Relaxed crystal structures

TiSi (Fm-3m), relaxed in r2SCAN:
{"group": "Fm-3m", "cell": {"a": 5.089}, "sites": [["Ti", "4a", 0, 0, 0], ["Si", "4b", 0.5, 0.5, 0.5]]}

Ti8ON7 (Fm-3m), relaxed in r2SCAN:
{"group": "Fm-3m", "cell": {"a": 8.482}, "sites": [["O", "4a", 0, 0, 0], ["N", "4b", 0.5, 0.5, 0.5], ["N", "24d", 0, 0.25, 0.25], ["Ti", "24e", 0.2612, 0, 0], ["Ti", "8c", 0.25, 0.25, 0.25]]}

MgTi5N6 (C2/m), relaxed in PBEsol:
{"group": "C2/m", "cell": {"a": 5.159, "b": 8.922, "c": 5.164, "beta": 109.61}, "sites": [["Mg", "2a", 0, 0, 0], ["Ti", "2d", 0, 0.5, 0.5], ["Ti", "4g", 0, 0.3343, 0], ["Ti", "4h", 0, 0.1633, 0.5], ["N", "4i", 0.2514, 0, 0.7514], ["N", "8j", 0.2478, 0.3322, 0.7457]]}
